Relaxed structures from a DFT study of BH adsorbed on Mo(110)

They can include metastable forms and reference structures, such as a clean host or a free molecule. Learned potentials proposed many of the starting structures, and made any amorphous part.

A slab (BHMo64), relaxed in rev-vdW-DF2 with the first 32 atoms held:
66
Lattice="10.9074 0 0 -3.6358 10.2836 0 0 0 22.5" pbc="T T F"
Mo 0 0 6
Mo 2.727 0 6
Mo 5.454 0 6
Mo 8.181 0 6
Mo -0.909 2.571 6
Mo 1.818 2.571 6
Mo 4.545 2.571 6
Mo 7.272 2.571 6
Mo -1.818 5.142 6
Mo 0.909 5.142 6
Mo 3.636 5.142 6
Mo 6.363 5.142 6
Mo -2.727 7.713 6
Mo 0 7.713 6
Mo 2.727 7.713 6
Mo 5.454 7.713 6
Mo 0.909 1.285 8.226
Mo 3.636 1.285 8.226
Mo 6.363 1.285 8.226
Mo 9.089 1.285 8.226
Mo 0 3.856 8.226
Mo 2.727 3.856 8.226
Mo 5.454 3.856 8.226
Mo 8.181 3.856 8.226
Mo -0.909 6.427 8.226
Mo 1.818 6.427 8.226
Mo 4.545 6.427 8.226
Mo 7.272 6.427 8.226
Mo -1.818 8.998 8.226
Mo 0.909 8.998 8.226
Mo 3.636 8.998 8.226
Mo 6.363 8.998 8.226
Mo 4.545 2.571 10.45
Mo 6.383 5.172 10.425
Mo -0.924 10.263 10.448
Mo 5.447 0.001 10.466
Mo 8.168 0.011 10.47
Mo 10.897 0.002 10.467
Mo -0.908 2.573 10.457
Mo 1.821 2.565 10.467
Mo 7.266 2.579 10.48
Mo -1.81 5.14 10.464
Mo 0.924 5.134 10.47
Mo 3.645 5.139 10.48
Mo -2.722 7.72 10.467
Mo 0.005 7.704 10.467
Mo 2.728 7.714 10.458
Mo 5.449 7.719 10.463
Mo 3.595 1.229 12.62
Mo 0.864 1.291 12.595
Mo 9.081 1.292 12.608
Mo 0.031 3.852 12.603
Mo 5.492 3.913 12.649
Mo 8.205 3.855 12.602
Mo -0.91 6.429 12.6
Mo 1.827 6.422 12.608
Mo 4.535 6.45 12.603
Mo 7.271 6.428 12.594
Mo -1.829 8.983 12.597
Mo 0.928 8.959 12.595
Mo 3.62 9.026 12.603
Mo 6.364 8.998 12.6
Mo 6.354 1.324 12.654
Mo 2.766 3.86 12.656
B 4.546 2.565 13.953
H 3.932 1.695 14.621

A slab (BHMo64), relaxed in rev-vdW-DF2 with the first 32 atoms held:
66
Lattice="10.9074 0 0 -3.6358 10.2836 0 0 0 22.5" pbc="T T F"
Mo 0 0 6
Mo 2.727 0 6
Mo 5.454 0 6
Mo 8.181 0 6
Mo -0.909 2.571 6
Mo 1.818 2.571 6
Mo 4.545 2.571 6
Mo 7.272 2.571 6
Mo -1.818 5.142 6
Mo 0.909 5.142 6
Mo 3.636 5.142 6
Mo 6.363 5.142 6
Mo -2.727 7.713 6
Mo 0 7.713 6
Mo 2.727 7.713 6
Mo 5.454 7.713 6
Mo 0.909 1.285 8.226
Mo 3.636 1.285 8.226
Mo 6.363 1.285 8.226
Mo 9.089 1.285 8.226
Mo 0 3.856 8.226
Mo 2.727 3.856 8.226
Mo 5.454 3.856 8.226
Mo 8.181 3.856 8.226
Mo -0.909 6.427 8.226
Mo 1.818 6.427 8.226
Mo 4.545 6.427 8.226
Mo 7.272 6.427 8.226
Mo -1.818 8.998 8.226
Mo 0.909 8.998 8.226
Mo 3.636 8.998 8.226
Mo 6.363 8.998 8.226
Mo 0.013 0.019 10.441
Mo 3.622 5.122 10.439
Mo 8.186 0.001 10.471
Mo 1.818 2.571 10.462
Mo 4.55 2.564 10.464
Mo 7.272 2.571 10.458
Mo 9.994 2.578 10.464
Mo 0.9 5.144 10.464
Mo 6.357 5.141 10.472
Mo 9.078 5.15 10.473
Mo -2.728 7.718 10.471
Mo 0 7.713 10.458
Mo 2.728 7.708 10.472
Mo 5.454 7.713 10.454
Mo -0.9 10.282 10.464
Mo 1.829 10.276 10.472
Mo 0.904 1.279 12.587
Mo 3.629 1.29 12.601
Mo 6.373 1.269 12.599
Mo 9.067 1.31 12.602
Mo 5.476 3.832 12.601
Mo 0.006 3.852 12.601
Mo 2.732 3.863 12.587
Mo 8.171 3.872 12.599
Mo -0.928 6.432 12.599
Mo 1.788 6.44 12.601
Mo 4.505 6.371 12.622
Mo -1.786 8.985 12.602
Mo 0.927 8.994 12.599
Mo 6.404 9.056 12.62
Mo 7.216 6.466 12.66
Mo 3.69 8.959 12.66
B 5.453 7.713 14.034
H 5.468 7.732 15.243
